Relaxed crystal structures

TaAl3 (R-3m), relaxed in r2SCAN:
{"group": "R-3m", "cell": {"a": 2.886, "c": 55.566}, "sites": [["Ta", "6c", 0, 0, 0.3103], ["Al", "6c", 0, 0, 0.0644], ["Al", "6c", 0, 0, 0.439], ["Al", "6c", 0, 0, 0.1872]]}

TaAl3 (C2/m), relaxed in r2SCAN:
{"group": "C2/m", "cell": {"a": 4.966, "b": 2.927, "c": 18.464, "beta": 92.54}, "sites": [["Ta", "4i", 0.2607, 0, 0.067], ["Al", "4i", 0.6181, 0, 0.192], ["Al", "4i", 0.9702, 0, 0.3159], ["Al", "4i", 0.3239, 0, 0.438]]}
